Relaxed structures: Fd-3m MgAl2O4(110) on Cc BiScO3(010)

2 cells of MgAl2O4(110) on 1 of BiScO3(010), with [1-12] along [100]; the film is strained by +2.6% and −0.3% in the plane and −0.3% along its normal. The learned potential PET-MAD placed the film on the substrate, for up to three pairs of terminations. DFT then relaxed up to 6 Å on each side of the interface, with the rest of the substrate held and the rest of the film rigid, and the same atoms of each slab alone.

The interface (56 Al, 28 Bi, 28 Mg, 196 O and 28 Sc atoms), relaxed in r2SCAN+rVV10:
336
Lattice="9.8554 0 0 3.1643 9.5394 0 0 0 53.76" pbc="T T F"
O 7.744 7.409 6.761
O 2.59 7.514 6.811
O 6.696 0.191 7.096
O 5.26 9.184 7.125
O 3.398 2.335 7.558
Bi 4.428 7.354 7.649
Bi 7.872 9.281 7.609
O 6.529 4.521 7.809
Sc 11.245 8.618 7.949
Sc 7.896 6.057 8.136
Sc 1.803 1.287 8.208
Sc 4.739 3.571 8.276
Bi 7.828 2.641 8.352
O 9.546 0.689 8.45
Bi 11.278 4.926 8.473
O 10.018 6.947 8.547
O 9.033 4.473 8.952
O 3.651 4.884 9.287
O 5.853 2.31 9.353
O 1.302 2.957 9.469
O 3.156 7.679 9.541
O 7.553 7.339 9.702
O 2.153 0.262 9.92
O 10.587 9.199 9.968
Bi 9.796 0.09 10.511
O 8.321 2.323 10.516
O 11.109 5.437 10.594
Bi 9.661 7.333 10.66
Sc 9.81 3.663 10.924
Sc 6.537 1.275 11.015
Sc 3.261 6.061 10.96
Sc 6.406 8.463 11.046
Bi 3.117 2.504 11.291
O 4.633 0.48 11.402
Bi 6.526 4.78 11.388
O 5.16 6.797 11.438
O 1.119 2.531 12.228
O 3.684 4.45 12.216
O 8.568 4.82 12.194
O 6.078 2.873 12.272
O 2.702 7.301 12.648
O 7.661 7.643 12.604
O 6.986 0.05 12.682
O 5.266 9.22 12.66
Bi 4.948 0.025 13.535
O 3.53 2.054 13.486
O 6.171 5.288 13.489
Bi 4.718 7.301 13.552
Sc 1.598 1.283 13.894
Sc 4.845 3.665 13.857
Sc 8.108 6.053 13.877
Sc 11.355 8.434 13.915
Bi 8.063 2.531 14.22
Bi 1.602 4.795 14.236
O 9.517 0.518 14.283
O 10.04 6.824 14.286
O 6.047 2.531 15.123
O 8.611 4.45 15.112
O 3.641 4.82 15.09
O 1.151 2.873 15.167
O 7.629 7.301 15.544
O 2.733 7.643 15.5
O 2.059 0.05 15.577
O 10.193 9.22 15.555
Bi 0.02 0.025 16.431
O 8.457 2.054 16.382
O 11.099 5.288 16.384
Bi 9.646 7.301 16.448
Sc 6.526 1.283 16.79
Sc 9.773 3.665 16.752
Sc 3.18 6.053 16.773
Sc 6.427 8.434 16.811
Bi 3.136 2.531 17.115
Bi 6.53 4.795 17.132
O 4.589 0.518 17.178
O 5.112 6.824 17.181
O 1.119 2.531 18.019
O 3.684 4.45 18.008
O 8.568 4.82 17.986
O 6.078 2.873 18.063
O 2.702 7.301 18.44
O 7.661 7.643 18.396
O 6.986 0.05 18.473
O 5.266 9.22 18.451
Bi 4.948 0.025 19.326
O 3.53 2.054 19.277
O 6.171 5.288 19.28
Bi 4.718 7.301 19.343
Sc 4.845 3.665 19.648
Sc 1.598 1.283 19.686
Sc 8.108 6.053 19.669
Sc 11.355 8.434 19.706
Bi 8.063 2.531 20.011
Bi 1.602 4.795 20.028
O 9.517 0.518 20.074
O 10.04 6.824 20.077
O 6.047 2.531 20.915
O 8.611 4.45 20.903
O 3.641 4.82 20.881
O 1.151 2.873 20.959
O 2.802 7.624 21.205
O 7.593 7.292 21.282
O 2.081 0.083 21.404
O 10.334 9.196 21.415
Bi 9.835 0.007 22.193
O 8.473 2.045 22.159
O 11.081 5.301 22.173
Bi 9.59 7.301 22.228
Sc 6.524 1.28 22.519
Sc 9.753 3.679 22.56
Sc 3.164 6.084 22.561
Sc 6.388 8.361 22.579
Bi 3.175 2.577 22.768
O 4.812 0.166 22.901
O 5.004 6.926 23.021
Bi 6.46 5.012 23.234
O 1.222 2.513 23.693
O 3.873 4.441 23.685
O 6.177 2.893 23.877
O 8.58 4.602 23.977
O 2.633 7.504 24.033
O 7.499 7.273 24.113
O 7.113 0.423 24.375
O 5.63 9.299 24.46
O 3.779 1.827 24.765
Bi 7.935 9.369 25.039
Bi 4.412 7.664 25.22
Bi 7.584 2.324 25.388
Sc 1.776 1.685 25.462
O 6.244 5.134 25.475
Sc 8.3 5.98 25.525
O 9.801 7.214 25.521
Sc 11.295 8.447 25.482
Sc 4.494 3.613 25.561
O 0.168 0.141 25.744
O 2.503 3.459 26.097
O 5.945 2.449 26.638
Bi 11.283 5.303 26.621
O 2.584 7.23 26.838
O 7.722 0.082 27.078
O 9.097 4.418 27.206
O 4.314 4.843 27.17
Al 5.902 5.568 27.305
O 7.427 6.689 27.311
Al 9.36 0.696 27.381
O 0.917 1.897 27.421
Mg 6.699 2.57 28.47
Mg 3.452 3.709 28.501
Mg 9.964 8.545 28.471
O 8.582 1.958 28.617
Al 9.958 3.228 28.578
O 1.618 4.404 28.63
O 6.716 4.576 28.61
Al 8.424 5.553 28.587
O 9.959 6.588 28.639
O 5.313 6.83 28.565
Mg 3.439 7.377 28.573
O 8.117 9.084 28.635
O 3.382 1.793 28.671
O 3.473 9.357 28.721
Al 6.851 7.856 28.773
Al 1.818 0.991 28.869
O 9.266 4.435 29.833
O 5.905 9.177 29.776
Al 4.348 0.792 29.883
O 7.454 6.604 29.931
O 0.837 2.002 29.981
Al 10.807 5.618 29.972
Al 9.188 0.825 30.085
O 5.853 1.923 30.111
O 4.338 4.433 30.141
Al 5.9 5.512 30.054
O 2.521 6.707 30.143
O 10.855 9.21 30.142
Al 6.742 0.787 31.422
O 3.646 1.909 31.428
Al 5.075 3.16 31.417
Mg 8.364 3.748 31.418
O 6.535 4.416 31.444
O 1.778 4.609 31.418
Al 3.412 5.563 31.418
O 5.061 6.544 31.415
O 10.166 6.694 31.439
Al 11.599 7.952 31.425
Mg 5.015 8.516 31.419
O 3.195 9.223 31.448
O 8.282 9.357 31.418
O 8.366 1.784 31.455
Mg 1.859 2.667 31.482
Mg 8.371 7.398 31.452
O 5.842 1.929 32.692
O 4.333 4.432 32.693
O 2.496 6.699 32.692
O 10.843 9.202 32.693
Al 4.296 0.796 32.847
Al 9.224 0.795 32.846
Al 5.878 5.565 32.846
Al 10.806 5.566 32.847
O 0.914 1.929 33.001
O 9.261 4.432 33.001
O 7.424 6.699 33.001
O 5.916 9.202 33.001
Al 1.832 0.795 34.268
O 3.469 1.781 34.268
O 8.568 1.917 34.267
Mg 6.747 2.612 34.268
Al 10.015 3.181 34.268
Mg 3.428 3.749 34.268
O 1.607 4.444 34.267
O 6.704 4.58 34.268
Al 8.342 5.565 34.268
O 9.979 6.551 34.268
O 5.222 6.686 34.267
Mg 3.401 7.382 34.268
Al 6.67 7.95 34.268
Mg 9.938 8.519 34.268
O 8.117 9.214 34.267
O 3.359 9.35 34.268
O 0.914 1.929 35.534
O 9.261 4.432 35.535
O 7.424 6.699 35.534
O 5.916 9.202 35.535
Al 4.296 0.795 35.689
Al 9.223 0.796 35.689
Al 5.878 5.566 35.689
Al 10.806 5.565 35.689
O 5.842 1.929 35.844
O 4.333 4.432 35.843
O 2.496 6.699 35.844
O 10.843 9.202 35.843
Al 6.76 0.795 37.11
O 8.397 1.781 37.11
O 3.64 1.917 37.11
Mg 1.819 2.612 37.111
Al 5.087 3.181 37.11
Mg 8.356 3.749 37.111
O 6.535 4.444 37.11
O 1.776 4.58 37.111
Al 3.414 5.565 37.11
O 5.051 6.551 37.11
O 10.15 6.686 37.11
Mg 8.329 7.382 37.111
Al 11.597 7.95 37.11
Mg 5.01 8.519 37.111
O 3.189 9.214 37.11
O 8.286 9.35 37.111
O 5.842 1.929 38.377
O 4.333 4.432 38.378
O 2.496 6.699 38.377
O 10.843 9.202 38.378
Al 4.296 0.796 38.532
Al 9.224 0.795 38.531
Al 5.878 5.565 38.531
Al 10.806 5.566 38.532
O 0.914 1.929 38.686
O 9.261 4.432 38.686
O 7.424 6.699 38.686
O 5.916 9.202 38.686
Al 1.832 0.795 39.953
O 3.469 1.781 39.953
O 8.568 1.917 39.953
Mg 6.747 2.612 39.953
Al 10.015 3.181 39.953
Mg 3.428 3.749 39.953
O 1.607 4.444 39.952
O 6.704 4.58 39.953
Al 8.342 5.565 39.953
O 9.979 6.551 39.953
O 5.222 6.686 39.953
Mg 3.401 7.382 39.953
Al 6.67 7.95 39.953
Mg 9.938 8.519 39.953
O 8.117 9.214 39.952
O 3.359 9.35 39.953
O 0.914 1.929 41.219
O 9.261 4.432 41.22
O 7.424 6.699 41.219
O 5.916 9.202 41.22
Al 4.296 0.795 41.374
Al 9.223 0.796 41.374
Al 5.878 5.566 41.374
Al 10.806 5.565 41.374
O 5.842 1.929 41.529
O 4.333 4.432 41.528
O 2.496 6.699 41.529
O 10.843 9.202 41.528
Mg 1.887 2.671 42.735
O 6.553 4.425 42.715
Mg 8.397 7.441 42.735
O 3.207 9.194 42.715
Al 6.748 0.797 42.812
O 8.384 1.787 42.776
O 3.654 1.906 42.775
Al 5.07 3.152 42.793
Mg 8.389 3.756 42.838
O 1.785 4.606 42.807
Al 3.403 5.567 42.812
O 5.038 6.557 42.776
O 10.164 6.676 42.775
Al 11.579 7.922 42.793
Mg 5.044 8.526 42.838
O 8.295 9.376 42.807
Al 9.24 0.757 44.044
Al 5.895 5.526 44.044
O 5.867 1.94 44.12
O 4.37 4.444 44.083
O 2.522 6.71 44.12
O 10.879 9.214 44.083
O 0.834 1.97 44.209
O 7.344 6.739 44.209
Al 4.386 0.776 44.361
Al 10.896 5.545 44.361
O 9.288 4.386 44.507
O 5.942 9.155 44.507
Al 1.867 0.979 45.408
O 6.888 4.634 45.361
Al 8.377 5.748 45.408
O 3.543 9.403 45.361
O 3.412 1.816 45.507
Al 10.172 3.115 45.545
O 9.922 6.586 45.507
Al 6.827 7.884 45.545
O 1.67 4.305 45.617
O 8.179 9.074 45.617
O 8.457 2.014 45.792
Mg 6.537 2.771 45.772
Mg 3.534 3.714 45.828
O 5.111 6.784 45.792
Mg 3.191 7.54 45.772
Mg 10.044 8.484 45.828
Al 9.312 0.708 46.69
Al 5.966 5.477 46.69
O 0.892 1.806 46.81
O 7.402 6.576 46.81
O 5.119 4.006 47.022
O 11.629 8.776 47.022

The strained slab of Fd-3m MgAl2O4(110) alone (56 Al, 28 Mg and 112 O atoms), relaxed in r2SCAN+rVV10:
196
Lattice="9.8554 0 0 3.1643 9.5394 0 0 0 33.6" pbc="T T F"
O 7.363 0.682 6.888
O 5.171 3.84 6.882
O 0.747 1.956 7.076
O 7.386 6.531 7.076
Al 8.996 1.102 7.202
Al 6.058 5.281 7.204
Mg 6.609 2.528 7.961
Mg 3.556 3.65 8.075
Mg 9.883 8.699 8.073
O 5.187 6.47 8.221
O 3.142 9.424 8.217
Al 1.71 0.937 8.351
O 3.292 1.714 8.403
O 1.722 4.333 8.353
O 9.925 6.709 8.358
Al 6.754 7.784 8.352
O 7.984 9.049 8.42
O 8.58 2.24 8.524
Al 10.216 3.19 8.491
O 6.996 4.518 8.524
Al 8.416 5.767 8.491
Mg 3.756 7.66 8.68
O 5.462 8.878 9.132
O 9.379 4.527 9.484
Al 10.919 5.643 9.518
Al 4.391 0.862 9.557
O 0.884 1.864 9.696
O 7.344 6.696 9.696
Al 9.132 0.849 9.796
O 5.858 1.943 9.763
O 4.358 4.386 9.838
Al 5.896 5.461 9.797
O 2.545 6.738 9.832
O 10.8 9.252 9.839
Mg 8.379 3.77 11.037
Al 6.734 0.804 11.11
O 3.647 1.883 11.107
Al 5.08 3.162 11.106
O 1.792 4.611 11.12
Al 3.398 5.544 11.117
O 5.032 6.548 11.099
O 10.171 6.704 11.126
Al 11.561 7.947 11.116
Mg 5.03 8.53 11.116
O 3.182 9.2 11.092
O 8.246 9.38 11.105
O 8.37 1.799 11.184
Mg 1.882 2.667 11.157
O 6.543 4.42 11.186
Mg 8.391 7.435 11.153
O 5.838 1.934 12.378
O 4.33 4.437 12.379
O 2.493 6.704 12.378
O 10.839 9.207 12.379
Al 4.292 0.801 12.533
Al 9.22 0.8 12.533
Al 5.874 5.57 12.533
Al 10.802 5.57 12.533
O 0.91 1.934 12.688
O 9.257 4.436 12.687
O 7.42 6.704 12.688
O 5.912 9.206 12.687
Al 1.828 0.8 13.954
O 3.465 1.785 13.954
O 8.564 1.921 13.954
Mg 6.743 2.617 13.955
Al 10.011 3.185 13.954
Mg 3.424 3.754 13.955
O 1.603 4.449 13.954
O 6.7 4.585 13.954
Al 8.338 5.569 13.954
O 9.975 6.555 13.954
O 5.218 6.691 13.954
Mg 3.397 7.386 13.955
Al 6.666 7.955 13.954
Mg 9.934 8.523 13.955
O 8.113 9.219 13.954
O 3.355 9.355 13.954
O 0.91 1.934 15.221
O 9.257 4.437 15.222
O 7.42 6.704 15.221
O 5.912 9.207 15.222
Al 4.292 0.8 15.375
Al 9.22 0.801 15.376
Al 5.874 5.57 15.376
Al 10.802 5.57 15.375
O 5.838 1.934 15.53
O 4.33 4.436 15.53
O 2.492 6.704 15.53
O 10.839 9.206 15.53
Al 6.756 0.8 16.797
O 8.393 1.785 16.797
O 3.636 1.921 16.797
Mg 1.815 2.617 16.797
Al 5.084 3.185 16.797
Mg 8.352 3.754 16.797
O 6.531 4.449 16.796
O 1.773 4.585 16.797
Al 3.41 5.569 16.797
O 5.047 6.555 16.797
O 10.146 6.691 16.797
Mg 8.325 7.386 16.797
Al 11.594 7.955 16.797
Mg 5.007 8.523 16.797
O 3.185 9.219 16.796
O 8.283 9.355 16.797
O 5.838 1.934 18.063
O 4.33 4.437 18.064
O 2.493 6.704 18.063
O 10.839 9.207 18.064
Al 4.292 0.801 18.218
Al 9.22 0.8 18.218
Al 5.874 5.57 18.218
Al 10.802 5.57 18.218
O 0.91 1.934 18.373
O 9.257 4.436 18.372
O 7.42 6.704 18.373
O 5.912 9.206 18.372
Al 1.828 0.8 19.639
O 3.465 1.785 19.639
O 8.564 1.921 19.639
Mg 6.743 2.617 19.64
Al 10.011 3.185 19.639
Mg 3.424 3.754 19.64
O 1.603 4.449 19.639
O 6.7 4.585 19.64
Al 8.338 5.569 19.639
O 9.975 6.555 19.639
O 5.218 6.691 19.639
Mg 3.397 7.386 19.64
Al 6.666 7.955 19.639
Mg 9.934 8.523 19.64
O 8.113 9.219 19.639
O 3.355 9.355 19.64
O 0.91 1.934 20.906
O 9.257 4.437 20.907
O 7.42 6.704 20.906
O 5.912 9.207 20.907
Al 4.292 0.8 21.06
Al 9.22 0.801 21.061
Al 5.874 5.57 21.061
Al 10.802 5.57 21.06
O 5.838 1.934 21.215
O 4.33 4.436 21.215
O 2.492 6.704 21.215
O 10.839 9.206 21.215
Mg 1.884 2.676 22.421
O 6.549 4.429 22.401
Mg 8.393 7.446 22.421
O 3.203 9.199 22.401
Al 6.744 0.802 22.499
O 8.38 1.791 22.462
O 3.65 1.91 22.461
Al 5.066 3.157 22.479
Mg 8.385 3.76 22.525
O 1.781 4.611 22.494
Al 3.399 5.572 22.499
O 5.034 6.561 22.462
O 10.16 6.68 22.461
Al 11.576 7.926 22.479
Mg 5.04 8.53 22.525
O 8.291 9.38 22.494
Al 9.236 0.761 23.731
Al 5.891 5.531 23.731
O 5.864 1.945 23.806
O 4.366 4.449 23.77
O 2.518 6.714 23.806
O 10.876 9.218 23.77
O 0.83 1.974 23.895
O 7.34 6.744 23.895
Al 4.382 0.78 24.048
Al 10.892 5.55 24.048
O 9.284 4.39 24.194
O 5.938 9.16 24.194
O 6.885 4.638 25.048
O 3.539 9.408 25.048
Al 1.863 0.983 25.095
Al 8.373 5.753 25.095
O 3.408 1.821 25.193
Al 10.168 3.119 25.232
O 9.918 6.59 25.193
Al 6.823 7.889 25.232
O 1.666 4.309 25.304
O 8.175 9.079 25.304
O 8.453 2.019 25.479
Mg 6.533 2.775 25.459
Mg 3.53 3.719 25.515
O 5.107 6.788 25.479
Mg 3.188 7.545 25.459
Mg 10.04 8.488 25.515
Al 9.308 0.712 26.376
Al 5.962 5.482 26.376
O 0.889 1.811 26.496
O 7.399 6.58 26.496
O 5.115 4.011 26.709
O 11.625 8.78 26.709
